Relaxed structures: amorphous Ni79Mo14B7

A learned potential made each cell by melting and quenching, and DFT then relaxed it at 0 K.

A cell of the glass, with its volume free (B6Mo14Ni77), relaxed in r2SCAN:
97
Lattice="10.232 0 0 0 10.232 0 0 0 10.232" pbc="T T T"
Ni 9.01 7.523 0.086
Ni 8.456 9.814 0.085
Mo 3.014 8.593 0.239
Ni 8.388 1.958 0.313
Ni 3.587 4.161 0.641
Ni 7.454 4.264 0.622
Ni 0.675 1.962 0.814
Ni 0.569 9.539 0.759
Ni 6.815 6.419 0.99
Ni 6.471 0.709 1.059
Ni 1.142 4.438 1.142
Ni 2.692 0.566 1.194
Ni 1.145 7.159 1.166
Ni 4.412 6.796 1.352
Ni 4.563 2.066 1.602
Ni 6.992 8.672 1.553
Ni 9.458 5.819 1.836
Ni 4.702 9.234 1.898
Ni 6.858 2.683 2.212
Mo 9.291 3.33 2.312
Mo 5.23 4.582 2.285
Ni 9.471 8.343 2.29
Mo 8.851 0.616 2.428
Ni 2.429 2.886 2.377
Ni 2.659 5.63 2.357
B 7.933 7.103 2.425
Ni 2.02 8.895 2.56
Ni 7.531 5.009 2.965
Ni 1.11 0.782 3.054
Ni 6.013 7.028 3.25
Ni 3.708 0.68 3.318
Ni 6.325 0.693 3.433
Ni 0.859 6.984 3.546
Ni 3.608 7.43 3.523
Ni 0.951 4.545 3.569
Ni 5.075 2.669 3.905
Ni 7.656 8.979 3.852
Ni 3.727 4.663 4.224
Ni 8.568 6.844 4.235
Ni 0.011 2.41 4.318
Ni 0.032 9.095 4.348
Ni 5.064 9.132 4.31
Ni 7.563 2.771 4.405
Mo 2.482 2.374 4.728
Ni 9.02 4.553 4.835
B 4.778 6.465 4.795
Ni 8.676 0.698 4.874
Mo 2.459 9.572 4.916
Ni 6.172 4.929 4.965
Ni 2.317 6.217 5.206
Ni 4.358 0.813 5.642
Ni 6.37 7.591 5.597
Ni 0.032 6.314 5.745
Ni 6.649 10.115 5.767
Ni 0.947 4.044 5.903
Ni 3.884 7.93 6.017
Ni 4.512 3.237 6.077
B 7.574 3.936 6.211
Mo 8.722 8.613 6.178
Mo 0.552 0.556 6.285
B 2.873 4.306 6.266
Ni 9.144 2.652 6.377
Ni 4.321 5.647 6.539
Ni 7.872 5.943 6.514
Ni 1.186 8.233 6.529
Ni 6.686 2.126 6.565
Ni 8.38 0.558 7.296
Mo 2.227 2.192 7.272
Ni 3.016 9.762 7.463
Ni 6.105 4.372 7.561
Ni 9.669 4.647 7.636
Mo 1.756 5.857 7.588
Mo 5.427 9.22 7.572
Ni 5.974 6.81 7.796
Mo 4.682 1.655 7.902
Ni 9.573 7.102 7.877
Ni 3.716 4.104 8.326
Ni 3.665 7.427 8.308
Ni 7.907 3.139 8.449
Ni 9.959 9.45 8.392
Ni 10.149 2.029 8.462
Ni 7.631 8.444 8.487
Ni 6.817 0.93 8.875
Mo 7.821 5.75 9.011
Ni 1.359 7.936 8.974
Ni 1.463 3.843 9.072
Ni 1.694 0.4 9.174
Ni 0.269 5.863 9.647
Ni 5.269 5.448 9.653
B 9.973 0.698 9.847
Ni 3.11 2.192 9.796
Ni 4.586 0.145 9.851
Mo 5.7 2.958 9.905
Ni 2.681 6.007 9.93
Ni 5.462 7.947 9.871
B 6.498 9.53 9.88
Ni 9.559 3.869 10.018

A cell of the glass, with its volume free (B8Mo14Ni80), relaxed in r2SCAN:
102
Lattice="10.364 0 0 0 10.364 0 0 0 10.364" pbc="T T T"
Ni 0.241 3.669 0.226
Ni 6.692 9.039 0.211
Ni 10.191 9.304 0.249
Ni 2.187 10.335 0.286
Ni 8.549 4.924 0.509
Ni 4.227 8.953 0.709
Ni 6.353 0.996 0.777
Ni 0.189 6.179 0.836
Mo 3.679 6.477 0.806
Ni 2.122 2.25 0.865
Ni 1.804 7.964 0.9
Ni 8.532 7.533 1.108
Ni 6.812 3.3 1.325
Ni 2.116 4.631 1.332
Mo 8.933 2.05 1.636
Ni 8.313 9.968 1.615
Ni 5.374 5.103 1.702
Ni 3.914 0.717 1.839
Ni 0.503 0.563 2.138
Ni 6.122 7.424 2.093
B 5.414 2.044 2.174
B 0.862 2.554 2.285
Ni 3.858 3.184 2.285
Ni 10.06 4.171 2.373
Ni 7.542 5.507 2.521
Ni 5.805 9.742 2.527
Ni 2.326 9.455 2.615
Ni 0.029 8.562 2.671
Ni 1.566 6.341 2.918
Ni 9.563 6.348 2.922
Ni 3.908 7.689 2.926
Ni 7.085 1.457 3.033
Ni 1.812 3.771 3.545
Ni 3.725 5.287 3.452
Mo 7.993 8.151 3.538
Ni 2.305 1.443 3.592
Ni 5.806 3.544 3.7
Ni 9.027 0.089 3.762
Ni 8.209 3.666 3.789
Ni 4.767 1.391 3.986
Ni 10.233 2.212 3.994
B 5.601 8.368 4.017
Mo 5.963 5.916 4.225
Ni 3.96 9.65 4.336
Ni 0.025 4.857 4.598
Ni 2.084 7.845 4.581
Mo 1.014 10.038 4.696
Ni 6.711 10.033 4.708
Ni 10.218 7.258 4.864
Ni 3.638 3.265 5.054
Ni 7.677 1.842 5.197
Ni 8.242 5.877 5.155
Ni 2.228 5.335 5.312
Ni 4.293 7.33 5.295
Ni 8.87 9.056 5.688
Ni 6.709 7.806 5.771
Ni 9.646 0.902 5.941
Ni 6.776 4.029 5.919
Ni 3.1 1.094 5.967
Mo 1.313 2.762 6.046
Mo 5.514 1.775 6.236
Mo 9.252 3.468 6.166
Ni 4.569 5.056 6.277
Ni 2.758 9.132 6.447
Mo 5.113 9.584 6.567
Ni 0.553 8.291 6.783
Ni 7.495 0.115 7.029
Mo 0.271 5.767 6.976
Mo 2.716 6.807 7.146
Ni 8.703 7.225 7.122
Ni 1.119 0.277 7.202
B 5.121 7.258 7.212
Ni 6.583 5.954 7.384
Ni 7.474 2.413 7.628
Ni 2.558 4.3 7.568
B 5.897 4.049 7.83
Ni 4.214 2.796 7.865
Ni 9.724 1.645 8.07
Ni 9.501 9.549 8.141
Ni 8.398 4.656 8.157
Ni 6.755 8.373 8.198
Ni 3.37 0.175 8.266
Ni 0.352 3.763 8.334
Ni 4.435 5.749 8.619
Ni 1.944 1.983 8.662
Ni 4.246 8.273 8.741
Mo 5.726 0.213 8.88
Mo 1.747 8.793 8.906
Ni 10.126 7.39 9.082
Ni 6 2.649 9.4
B 9.846 5.374 9.373
Mo 1.85 5.909 9.407
Ni 7.94 6.672 9.354
Ni 8.134 0.404 9.559
B 2.085 3.637 9.661
Ni 6.423 4.846 9.727
B 8.483 8.675 9.696
Ni 8.433 2.807 9.795
Ni 4.059 1.542 10.052
Ni 0.097 1.26 10.199
Ni 3.961 3.997 10.22
Ni 5.745 7.01 10.178

A cell of the glass, with its volume free (B6Mo14Ni78), relaxed in r2SCAN:
98
Lattice="10.2749 0 0 0 10.2749 0 0 0 10.2749" pbc="T T T"
Ni 10.174 2.38 0.077
Ni 1.186 7.97 0.057
Mo 7.777 1.619 0.165
Ni 3.234 1.029 0.312
Ni 8.138 7.055 0.687
Ni 7.252 9.446 0.829
Ni 9.643 0.277 0.934
Ni 4.599 5.184 0.865
Ni 8.944 4.408 1.03
Ni 0.455 6.018 1.022
Ni 4.473 9.37 1.063
Ni 3.266 7.3 1.155
Ni 5.662 1.15 1.334
Ni 1.466 3.892 1.254
Ni 5.781 7.454 1.257
Ni 6.871 5.376 1.736
Ni 9.814 8.357 1.701
Ni 1.992 9.415 1.729
Ni 1.482 1.548 1.797
Mo 3.908 2.909 1.852
Ni 7.059 3.019 2.053
Mo 9.64 2.552 2.536
Ni 3.517 0.608 2.743
Ni 7.848 0.791 2.669
Ni 9.057 6.435 2.768
Ni 7.492 8.126 2.832
Mo 3.016 5.373 2.875
Ni 1.421 7.322 2.864
B 1.783 3.314 3.146
Ni 0.502 4.906 3.146
Ni 5.756 9.692 3.108
Ni 0.026 10.142 3.132
Ni 5.391 4.285 3.282
Mo 3.806 8.255 3.391
Ni 8.229 4.516 3.524
Ni 5.786 6.559 3.478
Ni 5.501 1.795 3.563
Ni 3.561 3.077 4.303
Ni 9.905 8.001 4.285
Mo 1.55 1.485 4.379
Ni 1.883 9.308 4.367
Ni 8.162 9.506 4.489
Ni 7.483 2.568 4.568
Ni 9.346 1.247 4.669
Ni 10.052 3.442 4.87
Ni 3.853 0.399 4.975
Ni 3.955 6.361 5.016
Ni 7.706 6.879 4.957
Ni 5.624 8.259 5.113
Ni 9.852 5.772 5.171
Ni 6.272 0.266 5.33
Mo 1.94 4.685 5.279
Ni 6.44 4.788 5.298
Ni 1.609 7.151 5.437
B 8.376 4.457 5.481
Mo 5.476 2.435 5.924
Ni 10.19 9.69 5.97
Ni 3.521 8.531 6.17
Ni 2.896 2.312 6.416
Ni 4.245 4.437 6.352
Ni 8.172 0.663 6.587
Ni 0.386 1.856 6.59
Ni 7.439 8.687 6.561
Ni 8.54 3.003 6.792
Ni 9.371 7.509 6.805
Mo 2.094 0.059 6.933
Mo 5.746 6.479 6.96
Ni 4.612 0.478 7.14
Ni 8.109 5.55 7.157
Ni 0.737 5.801 7.335
Ni 3.18 6.53 7.39
Ni 6.392 4.028 7.614
B 9.066 9.382 7.623
Ni 2.372 4.201 7.763
Ni 5.415 8.737 7.773
Mo 1.161 8.216 7.886
Ni 6.826 1.833 8.153
B 10.068 2.858 8.23
Ni 4.439 2.556 8.253
Ni 9.514 0.905 8.58
Ni 1.68 2.102 8.634
B 3.344 0.897 8.653
Ni 4.535 4.917 8.702
Ni 7.288 7.53 8.721
Ni 7.413 9.914 8.724
Ni 8.415 3.672 9.034
Mo 9.427 6.281 9.162
Mo 3.286 8.927 9.155
Ni 0.537 4.341 9.345
Ni 5.289 0.471 9.431
Ni 4.868 7.072 9.402
Ni 9.377 8.777 9.51
Ni 6.806 5.41 9.627
Mo 2.404 5.894 9.636
Ni 1.22 0.017 9.674
B 5.862 8.821 9.787
Ni 3.138 3.492 9.971
Ni 5.817 3.202 10.142

A cell of the glass, with its volume free (B8Mo14Ni80), relaxed in r2SCAN:
102
Lattice="10.3695 0 0 0 10.3695 0 0 0 10.3695" pbc="T T T"
Ni 1.915 10.22 0.217
Ni 8.037 2.194 0.281
Mo 0.259 8.104 0.264
Ni 9.839 0.06 0.381
B 7.914 0.233 0.43
Ni 3.543 8.384 0.403
Ni 5.799 5.625 0.542
Mo 8.588 6.663 0.784
Mo 5.981 8.045 1.019
Ni 9.442 4.151 1.088
Ni 3.487 6.179 1.229
Ni 6.192 0.444 1.395
B 2.26 1.41 1.393
Ni 0.332 2.107 1.499
Ni 0.829 5.845 1.493
Ni 2.417 3.65 1.72
Ni 8.239 9.053 1.707
Ni 4.177 1.943 1.828
Ni 6.617 2.762 2.039
Ni 4.654 4.234 1.979
Ni 3.389 10.043 2.129
Ni 2.008 7.955 2.203
Ni 8.543 0.965 2.314
Ni 7.112 4.928 2.312
B 4.067 7.956 2.28
Ni 0.487 10.035 2.491
Ni 10.045 7.751 2.864
Ni 9.198 5.537 3.007
Ni 5.248 6.36 2.962
Ni 7.478 7.256 3.1
Ni 8.778 3.162 3.216
Ni 0.697 4.007 3.219
Ni 1.875 1.558 3.318
Mo 5.701 9.294 3.251
B 10.194 1.531 3.38
Ni 2.656 5.714 3.365
Ni 6.56 1.268 3.743
Ni 4.238 1.09 3.904
Ni 3.197 3.411 4.02
Ni 5.482 3.51 4.014
B 1.72 7.643 4.132
Mo 8.562 9.296 4.148
Ni 3.783 7.735 4.239
Ni 2.305 9.558 4.17
Ni 0.566 6.087 4.383
Ni 8.711 1.281 4.73
Ni 6.87 5.416 4.673
Ni 0.431 0.243 4.939
Ni 0.43 2.596 5.046
Ni 4.357 5.498 5.108
Ni 6.139 7.882 5.107
Ni 7.401 3.118 5.246
Ni 9.232 4.538 5.153
Ni 4.32 9.751 5.438
Ni 0.368 8.223 5.506
Mo 8.496 7.069 5.553
Ni 1.914 4.477 5.69
Ni 6.701 10.301 5.663
Mo 2.712 1.551 5.801
Ni 5.269 1.864 5.893
Ni 2.359 6.856 5.974
B 3.749 3.602 6.056
Ni 5.693 4.099 6.438
Ni 2.032 9.62 6.604
Mo 9.096 9.858 6.646
Ni 0.095 5.99 6.679
Ni 8.728 2.139 6.857
Ni 6.222 6.35 6.883
Ni 4.414 7.909 6.92
Ni 0.015 3.742 7.049
Ni 0.566 1.328 7.137
Ni 6.896 8.654 7.335
B 7.214 0.741 7.421
Mo 8.063 4.824 7.393
Ni 3.68 5.191 7.439
Mo 4.85 0.115 7.622
B 2.965 6.974 7.936
Ni 1.147 7.667 7.92
Ni 4.369 2.673 8.002
Mo 2.067 3.366 7.996
Mo 9.139 7.698 8.043
Ni 6.87 2.656 8.159
Ni 2.635 0.876 8.284
Ni 0.466 9.774 8.624
Ni 5.72 4.712 8.694
Ni 3.007 8.902 8.652
Ni 8.806 0.761 8.772
Ni 9.414 3.181 9.072
Ni 7.02 6.747 9.099
Mo 10.056 5.615 9.219
Ni 4.46 6.686 9.207
Ni 5.462 8.747 9.173
Ni 6.52 0.608 9.348
Ni 0.72 1.677 9.507
Ni 2.069 6.441 9.736
Ni 7.899 8.926 9.716
Ni 3.627 4.475 9.863
Ni 7.661 4.497 9.97
Ni 2.993 2.255 10.135
Ni 4.29 0.293 10.157
Ni 1.168 3.966 10.177
Mo 5.507 2.767 10.274

A cell of the glass, with its volume free (B6Mo14Ni78), relaxed in r2SCAN:
98
Lattice="10.2728 0 0 0 10.2728 0 0 0 10.2728" pbc="T T T"
Ni 5.058 0.666 0.045
Ni 1.087 6.385 0.14
Ni 5.252 4.764 0.346
Mo 1.295 3.914 0.502
Ni 7.608 5.803 0.616
Ni 9.277 7.58 0.584
Ni 2.672 10.259 0.656
Ni 4.696 8.827 0.822
Ni 7.467 1.075 0.984
Ni 7.535 3.555 1.023
Mo 10.003 0.151 1.197
Ni 1.336 8.489 1.329
Ni 9.615 2.643 1.447
Ni 3.226 6.882 1.389
Ni 5.531 2.547 1.539
Ni 9.729 5.271 1.571
Ni 5.59 6.809 1.735
Mo 7.207 8.752 1.862
Ni 1.56 1.959 1.968
B 0.43 6.924 2.045
Ni 3.484 3.788 2.09
Ni 3.733 1.238 2.26
Ni 1.72 5.383 2.425
Ni 5.841 0.386 2.603
Mo 6.141 4.689 2.745
Ni 7.959 6.585 2.772
Ni 9.6 8.458 2.783
Mo 3.971 8.761 3.048
Ni 7.408 2.175 3.119
Ni 1.782 10.127 3.072
Ni 8.593 4.129 3.184
Ni 9.753 1.245 3.349
Ni 4.003 5.775 3.322
Ni 1.877 7.573 3.467
Mo 0.563 3.568 3.662
Ni 7.962 10.101 3.732
Ni 10.052 6.147 3.87
Ni 5.941 7.003 4.041
Ni 2.7 2.639 4.118
Ni 5.033 3.037 4.069
Ni 4.186 0.783 4.504
Ni 5.859 9.282 4.511
B 6.967 3.419 4.626
Ni 0.192 9.2 4.743
Ni 2.278 5.113 4.768
Ni 7.644 5.322 4.859
Mo 8.066 7.877 4.911
Ni 1.053 1.221 5.017
Ni 3.762 7.289 5.149
Ni 6.488 1.435 5.187
Ni 2.616 9.431 5.193
Ni 8.862 2.982 5.282
Ni 9.224 0.578 5.667
Mo 5.172 5.284 5.662
Mo 1.317 7.274 5.813
Ni 3.698 3.367 6.145
Ni 1.063 3.548 6.15
Mo 9.825 5.542 6.229
Ni 5.765 7.769 6.383
Ni 7.297 9.772 6.368
Ni 2.717 1.242 6.514
Mo 4.732 10.008 6.599
Ni 6.624 3.547 6.655
Ni 9.464 8.106 6.78
Ni 7.361 6.106 6.962
B 6.156 1.573 7.099
Ni 1.132 9.635 7.069
Mo 2.854 5.53 7.159
Ni 8.054 1.71 7.289
Ni 3.156 8.146 7.29
Ni 0.329 1.655 7.411
Ni 9.012 3.779 7.614
Ni 4.464 1.757 8.045
Ni 9.196 10.075 8.017
Ni 7.461 8.2 8.066
Ni 2.361 3.073 8.227
Ni 4.728 4.086 8.245
Ni 0.948 7.318 8.22
Ni 4.979 6.459 8.254
Ni 0.844 4.933 8.436
Ni 2.915 0.029 8.603
Ni 6.612 0.258 8.572
Ni 9.027 6.315 8.712
Ni 4.987 8.82 8.708
B 0.265 3.041 8.797
Ni 6.974 4.894 8.845
B 9.403 8.246 8.9
Mo 6.52 2.601 9.321
Ni 8.995 1.722 9.489
Ni 0.75 9.364 9.477
Ni 2.867 7.934 9.6
Ni 3.119 5.28 9.655
Ni 1.148 1.494 9.784
Ni 9.22 4.2 9.852
Ni 6.527 7.581 9.998
Ni 8.164 9.481 10.04
B 4.578 6.886 10.172
Mo 3.55 2.548 10.268

A cell of the glass, with its volume free (B8Mo14Ni80), relaxed in r2SCAN:
102
Lattice="10.3678 0 0 0 10.3678 0 0 0 10.3678" pbc="T T T"
Ni 9.823 3.024 0.015
Ni 9.826 0.514 0.463
Ni 5.384 8.137 0.523
Ni 1.541 1.961 0.554
Ni 9.877 6.045 0.604
Ni 8.981 8.526 0.567
Mo 3.552 0.363 0.678
Ni 6.305 0.118 0.831
Mo 1.978 6.205 0.796
Ni 7.729 2.089 0.874
Mo 6.089 4.08 0.949
Mo 3.567 3.609 1.052
Ni 7.294 6.412 1.311
B 8.288 10.257 1.424
Ni 0.927 4.004 1.64
Ni 4.358 6.019 1.64
Ni 0.807 8.216 1.693
Ni 3.252 8.415 1.687
Ni 8.841 4.319 1.916
Ni 1.292 0.212 2.099
B 5.102 9.452 2.116
Ni 5.099 1.74 2.366
Ni 7.144 8.853 2.363
Mo 9.794 1.983 2.47
Ni 9.049 7.298 2.595
Ni 0.485 5.974 2.835
Ni 7.462 0.909 2.925
Mo 2.44 2.279 2.896
Ni 7.06 3.193 3.034
Ni 9.501 9.757 3.045
Ni 2.65 4.839 3.12
Ni 6.203 5.345 3.145
Ni 3.523 10.296 3.118
Ni 5.197 7.659 3.171
B 7.168 7.035 3.277
Mo 2.498 7.148 3.564
B 0.165 8.051 3.659
Ni 4.642 3.683 3.821
B 4.41 5.802 3.756
Ni 8.434 5.405 3.998
Ni 1.625 9.329 3.99
Ni 5.651 10.035 4.027
Mo 0.317 3.957 4.178
Ni 8.157 8.039 4.633
Mo 0.762 1.353 4.685
Ni 8.679 2.555 4.726
Ni 3.731 1.531 4.806
Mo 6.071 1.893 4.988
Ni 10.147 6.712 5.01
Ni 3.936 8.587 4.975
Mo 8.082 0.043 5.064
Ni 2.537 3.547 5.212
Ni 6.864 4.274 5.26
Ni 5.833 6.486 5.308
Ni 3.499 5.78 5.516
Ni 10.3 9.23 5.562
Ni 1.909 7.707 5.891
Ni 6.223 8.754 5.893
Ni 9.237 4.496 6.15
Ni 2.332 10.18 6.055
Ni 1.218 5.365 6.185
Ni 4.674 0.085 6.387
Ni 4.86 3.706 6.408
Ni 8.119 6.561 6.457
Mo 9.609 1.052 6.798
Ni 7.428 2.537 6.813
Ni 0.774 3.096 6.81
Ni 2.858 1.966 6.917
Ni 8.395 8.856 7.021
Ni 6.897 0.269 7.316
Ni 10.287 7.426 7.274
Ni 3.912 8.334 7.337
Ni 4.74 5.982 7.512
Ni 2.845 4.332 7.628
Mo 7.012 4.914 7.658
Ni 5.157 1.802 7.875
Ni 1.516 9.026 7.868
Ni 6.412 7.714 7.961
Ni 2.172 6.606 8.053
Ni 9.2 3.295 8.176
Ni 3.093 0.191 8.421
Mo 10.357 5.348 8.43
Ni 0.857 1.388 8.68
Ni 9.833 9.594 8.686
Ni 4.918 3.979 8.92
Ni 8.548 7.033 8.936
Ni 8.555 1.207 9.028
B 4.719 7.464 8.974
Ni 5.156 9.773 9.014
Ni 7.006 2.919 9.143
B 6.572 0.88 9.248
Ni 3.107 2.391 9.198
Ni 7.532 9.424 9.322
Ni 0.611 7.637 9.628
Ni 1.562 4.135 9.675
Ni 3.696 5.789 9.667
Ni 6.087 6.054 9.683
Ni 3.098 8.268 9.693
Ni 8.207 4.788 9.904
B 7.198 7.715 10.224
Ni 1.433 9.87 10.176
Ni 5.195 1.952 10.257
